Crystal record: BeFeSi (I4mm)

This crystal was derived from BeOsSi (I4mm; itself a constructed crystal) by replacing Os by Fe.

How was it computed?
VASP relaxed the cell in r2SCAN, with PBE PAW potentials (Be, Si, Fe), a 450 eV cutoff, Gaussian smearing of 0.02 eV. A copy was also relaxed with the hybrid HSE06 (VASP) and PBEsol (VASP).

Computing times, on virtual CPUs of a shared Intel Xeon server
Method | k-points | One run
r2SCAN (VASP) | 10×10×10 | not given
r2SCAN (GPAW) | 10×10×10 | 76 s on 2 CPUs
PBEsol (VASP) | 10×10×10 | not given
mBJ (VASP) | 10×10×10 | not given
HLE17 (VASP) | 10×10×10 | not given
r2SCAN0 (VASP) | 6×6×6 | not given
HSE06 (VASP) | 6×6×6 | not given
RPA@r2SCAN (VASP) | n/a | not given
PBEsol+DMFT (w2dynamics) | 20×20×20 | not given
One run is the wall time to compute the 3-atom cell from scratch, at fixed geometry with those k-points, plus any analysis of its bands, orbitals and charges, which differs between methods. Semilocal runs correct the energies, forces and stresses of r2SCAN0 (VASP) and HSE06 (VASP) for a coarse k-mesh, and a single run's time leaves them out. The RPA's time for a cell covers about twenty starts of its program, on the primitive cell and several k-meshes, which count as one run. DMFT's k-points and times are for primitive cells, which can have fewer atoms, and one run covers its bands and all the iterations of its loop.

The properties listed below are for a state with no moment on Fe. The HSE06 k-mesh is coarse, which can put its gap about 0.1 eV off.

Where are the atoms?
The crystal is tetragonal (I4mm). Its primitive cell in extended XYZ format, in Å:
3
Lattice="0 -2.7953 0 -2.7953 0 0 1.3977 -1.3977 -3.663" pbc="T T T"
Be -1.398 -1.398 -1.158
Si 0 -2.795 -2.435
Fe 0 -2.795 -0.014

What is known of its stability?
At 0 K, PBEsol finds no imaginary vibration at the zone centre. The RPA's numerical error is about 5 meV per atom in a crystal with a clear gap and 15 in one without, or at times three times that, so it doesn't resolve smaller differences. Its formation energies count from magnetic elements whose own energies can be 0.1 to 0.2 eV per atom off. In RPA@r2SCAN (VASP), at the r2SCAN geometry, this crystal's formation energy from the elements is −0.313 eV/atom.

What does the calculation predict?
Property | r2SCAN | HSE06 | PBEsol
Band gap (eV) | 0.59 | 1.45 | 0.28
Formation energy (eV/atom) | −0.258 | −0.083 | −0.494
Volume per atom (Å³) | 9.54 | 9.41 | 9.55
Bulk modulus (GPa) | n/a | n/a | 213
Harmonic-mean electron mass (m_e) | 1.381 | 1.443 | n/a
Harmonic-mean hole mass (m_e) | 0.38 | 0.31 | n/a

In r2SCAN the gap is indirect; the conduction edge is mainly Fe d. r2SCAN0 typically makes a semiconductor's gap 0.7 eV too wide. The hybrid r2SCAN0 in the program VASP disagrees on the band gap, giving 2.55 eV. Dynamical mean-field theory (PBEsol+DMFT in w2dynamics; U = 6.6 eV and J = 0.82 eV on Fe d) describes the paramagnet at 600 K. Such results depend on U and J, and a gap is typically 0.6 eV off. The paramagnet is an insulator, whose states are 72% Fe d just below the gap and 83% just above. It has a gap of about 0.2 eV and no large unscreened d moment.